Relaxed crystal structures

AgMgAlTe3 (C2221), relaxed in r2SCAN+rVV10:
{"group": "C222_1", "cell": {"a": 18.43, "b": 6.433, "c": 6.327}, "sites": [["Ag", "4a", 0.0845, 0, 0], ["Al", "4a", 0.4208, 0, 0], ["Mg", "4a", 0.7455, 0, 0], ["Te", "4b", 0, 0.2641, 0.25], ["Te", "8c", 0.1627, 0.7419, 0.2713]]}

AgZnAlTe3 (C2221), relaxed in r2SCAN+rVV10:
{"group": "C222_1", "cell": {"a": 18.196, "b": 6.289, "c": 6.196}, "sites": [["Ag", "4a", 0.0872, 0, 0], ["Al", "4a", 0.4169, 0, 0], ["Zn", "4a", 0.7464, 0, 0], ["Te", "4b", 0, 0.2634, 0.25], ["Te", "8c", 0.1693, 0.7433, 0.2666]]}

AgBeAlTe3 (C2221), relaxed in r2SCAN+rVV10:
{"group": "C222_1", "cell": {"a": 18.073, "b": 6.089, "c": 6.012}, "sites": [["Ag", "4a", 0.0915, 0, 0], ["Al", "4a", 0.4133, 0, 0], ["Be", "4a", 0.7483, 0, 0], ["Te", "4b", 0, 0.2607, 0.25], ["Te", "8c", 0.1779, 0.7426, 0.2643]]}

AgBeAlTe3 (Cc), relaxed in r2SCAN+rVV10:
{"group": "Cc", "cell": {"a": 7.348, "b": 12.929, "c": 7.278, "beta": 107.74}, "sites": [["Ag", "4a", 0, 0.0838, 0], ["Be", "4a", 0.0016, 0.42, -0.008], ["Al", "4a", -0.0171, 0.7443, -0.0046], ["Te", "4a", 0.3914, 0.0719, 0.1358], ["Te", "4a", 0.3441, 0.4076, 0.1051], ["Te", "4a", 0.3638, 0.7673, 0.1113]]}

AgBeAlTe3 (Cc), relaxed in r2SCAN+rVV10:
{"group": "Cc", "cell": {"a": 12.732, "b": 7.389, "c": 7.004, "beta": 89.98}, "sites": [["Ag", "4a", 0, 0.3262, 0], ["Be", "4a", 0.3369, 0.3438, -0.0057], ["Al", "4a", 0.6717, 0.3308, -0.0118], ["Te", "4a", -0.0056, 0.3112, 0.3924], ["Te", "4a", 0.3285, 0.3565, 0.3473], ["Te", "4a", 0.686, 0.3311, 0.3679]]}

AgBeAlTe3 (Cc), no spin, relaxed in r2SCAN+rVV10:
{"group": "Cc", "cell": {"a": 7.386, "b": 12.865, "c": 7.349, "beta": 109.15}, "sites": [["Ag", "4a", 0, 0.0854, 0], ["Al", "4a", 0.0178, 0.4121, -0.0026], ["Be", "4a", 0.0026, 0.7465, -0.0108], ["Te", "4a", 0.3974, 0.0871, 0.1144], ["Te", "4a", 0.3851, 0.3987, 0.1055], ["Te", "4a", 0.3617, 0.7589, 0.1307]]}

AgBeAlTe3 (P21), relaxed in r2SCAN+rVV10:
{"group": "P2_1", "cell": {"a": 7.35, "b": 7.001, "c": 7.404, "beta": 120.17}, "sites": [["Ag", "2a", 0.0052, 0, 0.3282], ["Be", "2a", 0.6583, -0.0067, 0.6611], ["Al", "2a", 0.3282, -0.0126, 0.0063], ["Te", "2a", 0.0194, 0.3924, 0.3226], ["Te", "2a", 0.6353, 0.3463, 0.6496], ["Te", "2a", 0.3512, 0.3672, 0.032]]}

AgBeAlSe3 (P21), relaxed in r2SCAN+rVV10:
{"group": "P2_1", "cell": {"a": 6.817, "b": 6.427, "c": 6.855, "beta": 120.09}, "sites": [["Ag", "2a", 0.0063, 0, 0.3312], ["Be", "2a", 0.6573, 0.001, 0.6628], ["Al", "2a", 0.3286, -0.0048, 0.0095], ["Se", "2a", 0.0185, 0.4068, 0.3072], ["Se", "2a", 0.6221, 0.3509, 0.6487], ["Se", "2a", 0.3653, 0.3709, 0.042]]}
